Relaxed structures: Pa-3 SrN2O6(100) on P63mc ZnO(11-20)

1 cell of SrN2O6(100) on 2 of ZnO(11-20), with [010] along [1-101]; the film is strained by +3.0% and −4.3% in the plane and +1.7% along its normal. The learned potential PET-MAD placed the film on the substrate, for up to three pairs of terminations. DFT then relaxed up to 6 Å on each side of the interface, with the rest of the substrate held and the rest of the film rigid, and the same atoms of each slab alone.

The interface (N20O116Sr10Zn56), relaxed in r2SCAN+rVV10:
202
Lattice="5.2019 5.5981 0 -5.2019 5.5981 0 0 0 56" pbc="T T F"
O 0.642 4.628 7.278
O -1.96 6.578 7.276
O 3.242 6.578 7.276
O 0.642 10.227 7.278
Zn -0.137 0.711 7.521
Zn -2.737 4.895 7.524
Zn 2.465 4.895 7.524
Zn -0.137 6.309 7.521
Zn 0 3.692 8.845
Zn -2.601 7.509 8.846
Zn 2.601 7.509 8.846
Zn 0 9.29 8.845
O 0.631 1.843 8.897
O -1.97 3.761 8.896
O 3.232 3.761 8.896
O 0.631 7.442 8.897
Zn -0.009 0.916 10.527
Zn -2.609 4.683 10.529
O 0.618 4.651 10.494
Zn 2.592 4.683 10.529
O -1.984 6.548 10.494
Zn -0.009 6.514 10.527
O 3.218 6.548 10.494
O 0.618 10.249 10.494
O 0.627 1.866 12.116
O -1.973 3.732 12.116
Zn 0.002 3.732 12.116
O 3.228 3.732 12.116
Zn -2.599 7.464 12.116
O 0.627 7.464 12.116
Zn 2.603 7.464 12.116
Zn 0.002 9.33 12.116
Zn 0.002 0.933 13.732
Zn -2.599 4.665 13.732
O 0.627 4.665 13.732
Zn 2.603 4.665 13.732
O -1.974 6.531 13.732
Zn 0.002 6.531 13.732
O 3.228 6.531 13.732
O 0.627 10.263 13.732
O 0.627 1.866 15.348
O -1.973 3.732 15.348
Zn 0.002 3.732 15.348
O 3.228 3.732 15.348
Zn -2.599 7.464 15.348
O 0.627 7.464 15.348
Zn 2.603 7.464 15.348
Zn 0.002 9.33 15.348
Zn 0.002 0.933 16.964
Zn -2.599 4.665 16.964
O 0.627 4.665 16.964
Zn 2.603 4.665 16.964
O -1.974 6.531 16.964
Zn 0.002 6.531 16.964
O 3.228 6.531 16.964
O 0.627 10.263 16.964
O 0.627 1.866 18.58
O -1.973 3.732 18.58
Zn 0.002 3.732 18.58
O 3.228 3.732 18.58
Zn -2.599 7.464 18.58
O 0.627 7.464 18.58
Zn 2.603 7.464 18.58
Zn 0.002 9.33 18.58
Zn 0.002 0.933 20.197
Zn -2.599 4.665 20.197
O 0.627 4.665 20.197
Zn 2.603 4.665 20.197
O -1.974 6.531 20.197
Zn 0.002 6.531 20.197
O 3.228 6.531 20.197
O 0.627 10.263 20.197
O 0.627 1.866 21.812
O -1.973 3.732 21.812
Zn 0.002 3.732 21.812
O 3.228 3.732 21.812
Zn -2.599 7.464 21.812
O 0.627 7.464 21.812
Zn 2.603 7.464 21.812
Zn 0.002 9.33 21.812
Zn -2.59 4.64 23.448
O 0.623 4.658 23.447
Zn 2.599 4.655 23.421
O -1.955 6.495 23.378
Zn 0.013 6.531 23.437
O 3.248 6.506 23.386
O 0.637 10.269 23.425
Zn 0.02 0.941 23.451
Zn -2.603 7.441 24.945
O 3.233 3.696 25.009
Zn 2.604 7.454 24.954
Zn 0.008 9.355 25.041
O 0.631 1.875 25.082
O -1.984 3.707 25.072
Zn -0.012 3.74 25.071
O 0.635 7.475 25.053
O -1.935 6.427 26.501
O 3.296 6.414 26.493
Zn 2.537 4.609 26.63
O 0.571 4.68 26.718
Zn 0.018 6.562 26.715
O 0.645 10.313 26.656
Zn 0.044 0.981 26.786
Zn -2.589 4.591 26.768
Zn -2.724 7.516 27.837
Zn 2.573 7.449 27.876
Zn -0.161 9.257 28.061
O 3.157 3.631 28.163
Zn -0.164 3.718 28.283
O 0.709 7.574 28.262
O 0.666 1.982 28.378
O -2.07 3.589 28.365
O -1.859 6.2 29.347
O 3.166 6.353 29.699
O -0.339 10.604 29.773
O 0.065 5.339 29.865
N -0.776 6.247 29.983
N 3.689 5.281 30.116
O -0.588 7.223 30.753
Sr 1.85 8.216 30.788
O 3.053 4.557 30.881
Sr 1.98 2.289 31.008
O -0.65 2.785 31.099
O -3.355 5.253 31.247
N -0.612 3.436 32.177
N -4.132 5.198 32.229
O 0.643 9.689 32.63
O 0.492 3.782 32.651
O -1.675 3.725 32.757
O -4.486 6.25 32.797
O 1.078 6.658 32.866
O 3.229 6.44 32.99
O -1.832 6.721 33.282
O -2.007 8.877 33.269
N 2.093 6.241 33.457
N -1.519 7.837 33.761
O 1.97 5.607 34.544
O -0.725 7.908 34.726
Sr -0.588 5.074 34.867
Sr 4.611 5.073 34.867
O -0.325 2.296 34.977
O -3.112 4.67 35.073
N 0.357 2.254 36.038
N -3.239 3.978 36.123
O 0.786 3.324 36.543
O 0.628 1.173 36.61
O 0.831 9.41 36.633
O -2.22 3.473 36.652
O 3.223 3.978 37.039
O 0.375 6.265 36.986
O -1.758 6.621 37.017
O 3.39 6.154 37.082
N -0.628 6.784 37.534
N 2.97 5.079 37.587
O 2.281 5.084 38.639
O -0.509 7.478 38.582
Sr 2.011 2.279 38.777
Sr 2.016 7.878 38.775
O -3.456 5.062 38.909
O -0.664 2.686 38.978
N -0.536 3.378 40.028
N -4.143 5.094 39.961
O 0.594 3.548 40.546
O -4.403 6.183 40.523
O 0.641 9.619 40.462
O -1.556 3.88 40.559
O 3.192 6.341 40.923
O 1.04 6.683 40.896
O -1.816 8.982 40.945
O -1.965 6.807 41.002
N 2.057 6.181 41.431
N -1.55 7.885 41.497
O 1.934 5.488 42.48
O -0.865 7.856 42.554
Sr -0.588 5.074 42.684
Sr 4.611 5.073 42.684
O -0.325 2.296 42.794
O -3.112 4.67 42.89
N 0.398 2.301 43.812
N -3.16 3.986 43.942
O 0.756 1.222 44.34
O 0.768 3.383 44.314
O 0.937 9.275 44.433
O -2.101 3.611 44.483
O -1.67 6.482 44.847
O 3.397 3.985 44.923
O 0.483 6.368 44.886
O 3.311 6.146 44.957
N -0.591 6.708 45.421
N 3.059 5.047 45.499
Sr 1.965 2.228 46.528
O -0.575 7.29 46.537
O 2.468 5.002 46.603
Sr 2.051 7.926 46.556
O -0.585 2.479 46.805
O -3.145 5.043 46.783
N -3.992 5.042 47.743
N -0.574 2.982 47.995
O 0.656 9.572 48.054
O -4.239 6.116 48.312
O 0.497 3.382 48.452
O -1.645 3.038 48.611
